Relaxed crystal structures

Y2HgSe4 (Fd-3m), relaxed in r2SCAN+rVV10:
{"group": "Fd-3m", "origin": 2, "cell": {"a": 11.703}, "sites": [["Hg", "8a", 0.125, 0.125, 0.125], ["Y", "16d", 0.5, 0.5, 0.5], ["Se", "32e", 0.2568, 0.2568, 0.2568]]}

HgHfSe2 (P-3m1), relaxed in r2SCAN+rVV10:
{"group": "P-3m1", "cell": {"a": 3.722, "c": 9.213}, "sites": [["Hf", "1a", 0, 0, 0], ["Hg", "1b", 0, 0, 0.5], ["Se", "2d", "1/3", "2/3", 0.1709]]}

BaHgSe (P4/nmm), relaxed in r2SCAN+rVV10:
{"group": "P4/nmm", "origin": 2, "cell": {"a": 4.612, "c": 9.113}, "sites": [["Hg", "2a", 0.75, 0.25, 0], ["Ba", "2c", 0.25, 0.25, 0.3202], ["Se", "2c", 0.25, 0.25, 0.6744]]}

BaHgSe (P63/mmc), relaxed in r2SCAN+rVV10:
{"group": "P6_3/mmc", "cell": {"a": 5.712, "c": 6.57}, "sites": [["Hg", "2a", 0, 0, 0], ["Ba", "2c", "1/3", "2/3", 0.25], ["Se", "2d", "1/3", "2/3", 0.75]]}

Hg3W8Se16 (P-3m1), relaxed in r2SCAN+rVV10:
{"group": "P-3m1", "cell": {"a": 6.582, "c": 16.339}, "sites": [["Hg", "1a", 0, 0, 0], ["Hg", "2d", "1/3", "2/3", 0.9903], ["W", "6i", 0.1665, 0.8335, 0.2985], ["W", "2d", "1/3", "2/3", 0.7016], ["Se", "6i", 0.8333, 0.1667, 0.1961], ["Se", "2d", "1/3", "2/3", 0.1968], ["Se", "6i", 0.8333, 0.1667, 0.4006], ["Se", "2d", "1/3", "2/3", 0.4006]]}

Hg3W8Se16 (P-3m1), relaxed in r2SCAN+rVV10:
{"group": "P-3m1", "cell": {"a": 6.591, "c": 16.101}, "sites": [["Hg", "3e", 0.5, 0, 0], ["W", "2d", "1/3", "2/3", 0.2952], ["W", "6i", 0.1667, 0.8333, 0.7042], ["Se", "2d", "1/3", "2/3", 0.6006], ["Se", "2d", "1/3", "2/3", 0.8077], ["Se", "6i", 0.1662, 0.8338, 0.192], ["Se", "6i", 0.1669, 0.8331, 0.3992]]}

Hg3Mo8Se16 (P-3m1), relaxed in r2SCAN+rVV10:
{"group": "P-3m1", "cell": {"a": 6.603, "c": 15.966}, "sites": [["Hg", "3e", 0.5, 0, 0], ["Mo", "2d", "1/3", "2/3", 0.2942], ["Mo", "6i", 0.1667, 0.8333, 0.705], ["Se", "2d", "1/3", "2/3", 0.6011], ["Se", "2d", "1/3", "2/3", 0.8088], ["Se", "6i", 0.1661, 0.8339, 0.1908], ["Se", "6i", 0.167, 0.833, 0.3987]]}

RaHgSe (P4/nmm), relaxed in r2SCAN+rVV10:
{"group": "P4/nmm", "origin": 2, "cell": {"a": 4.743, "c": 9.209}, "sites": [["Hg", "2a", 0.75, 0.25, 0], ["Ra", "2c", 0.25, 0.25, 0.3173], ["Se", "2c", 0.25, 0.25, 0.6774]]}

Ra9Hg2Se9 (I4/mmm), relaxed in r2SCAN+rVV10:
{"group": "I4/mmm", "cell": {"a": 4.795, "c": 65.957}, "sites": [["Hg", "4d", 0, 0.5, 0.25], ["Ra", "2a", 0, 0, 0], ["Se", "2b", 0, 0, 0.5], ["Se", "4e", 0, 0, 0.0517], ["Ra", "4e", 0, 0, 0.1033], ["Se", "4e", 0, 0, 0.1551], ["Ra", "4e", 0, 0, 0.2061], ["Se", "4e", 0, 0, 0.2943], ["Ra", "4e", 0, 0, 0.3451], ["Se", "4e", 0, 0, 0.3968], ["Ra", "4e", 0, 0, 0.4484]]}

Ba9Hg2Se9 (I4/mmm), relaxed in r2SCAN+rVV10:
{"group": "I4/mmm", "cell": {"a": 4.657, "c": 64.416}, "sites": [["Hg", "4d", 0, 0.5, 0.25], ["Ba", "2a", 0, 0, 0], ["Se", "2b", 0, 0, 0.5], ["Se", "4e", 0, 0, 0.0514], ["Ba", "4e", 0, 0, 0.1027], ["Se", "4e", 0, 0, 0.1542], ["Ba", "4e", 0, 0, 0.205], ["Se", "4e", 0, 0, 0.2954], ["Ba", "4e", 0, 0, 0.346], ["Se", "4e", 0, 0, 0.3974], ["Ba", "4e", 0, 0, 0.4487]]}

Ra9Hg2Se9 (Cmcm), relaxed in r2SCAN+rVV10:
{"group": "Cmcm", "cell": {"a": 4.802, "b": 131.913, "c": 4.803}, "sites": [["Hg", "4c", 0, 0.9911, 0.25], ["Hg", "4c", 0, 0.5088, 0.25], ["Ra", "4c", 0, 0.0309, 0.25], ["Se", "4c", 0, 0.0564, 0.25], ["Ra", "4c", 0, 0.0822, 0.25], ["Se", "4c", 0, 0.108, 0.25], ["Ra", "4c", 0, 0.1339, 0.25], ["Se", "4c", 0, 0.1597, 0.25], ["Ra", "4c", 0, 0.1855, 0.25], ["Se", "4c", 0, 0.2113, 0.25], ["Ra", "4c", 0, 0.2371, 0.25], ["Se", "4c", 0, 0.2629, 0.25], ["Ra", "4c", 0, 0.2887, 0.25], ["Se", "4c", 0, 0.3145, 0.25], ["Ra", "4c", 0, 0.3403, 0.25], ["Se", "4c", 0, 0.3661, 0.25], ["Ra", "4c", 0, 0.3919, 0.25], ["Se", "4c", 0, 0.4177, 0.25], ["Ra", "4c", 0, 0.4436, 0.25], ["Se", "4c", 0, 0.469, 0.25]]}

Ra9Hg2Se9 (I4/mmm), relaxed in r2SCAN+rVV10:
{"group": "I4/mmm", "cell": {"a": 4.806, "c": 197.8}, "sites": [["Hg", "8g", 0, 0.5, 0.2382], ["Hg", "4e", 0, 0, 0.2499], ["Ra", "2a", 0, 0, 0], ["Se", "2b", 0, 0, 0.5], ["Se", "4e", 0, 0, 0.0172], ["Ra", "4e", 0, 0, 0.0344], ["Se", "4e", 0, 0, 0.0516], ["Ra", "4e", 0, 0, 0.0688], ["Se", "4e", 0, 0, 0.086], ["Ra", "4e", 0, 0, 0.1032], ["Se", "4e", 0, 0, 0.1205], ["Ra", "4e", 0, 0, 0.1377], ["Se", "4e", 0, 0, 0.1549], ["Ra", "4e", 0, 0, 0.1721], ["Se", "4e", 0, 0, 0.1893], ["Ra", "4e", 0, 0, 0.2065], ["Se", "4e", 0, 0, 0.2235], ["Ra", "4e", 0, 0, 0.4828], ["Se", "4e", 0, 0, 0.4656], ["Ra", "4e", 0, 0, 0.4484], ["Se", "4e", 0, 0, 0.4312], ["Ra", "4e", 0, 0, 0.414], ["Se", "4e", 0, 0, 0.3968], ["Ra", "4e", 0, 0, 0.3795], ["Se", "4e", 0, 0, 0.3623], ["Ra", "4e", 0, 0, 0.3451], ["Se", "4e", 0, 0, 0.3279], ["Ra", "4e", 0, 0, 0.3107], ["Se", "4e", 0, 0, 0.2934], ["Ra", "4e", 0, 0, 0.2765]]}
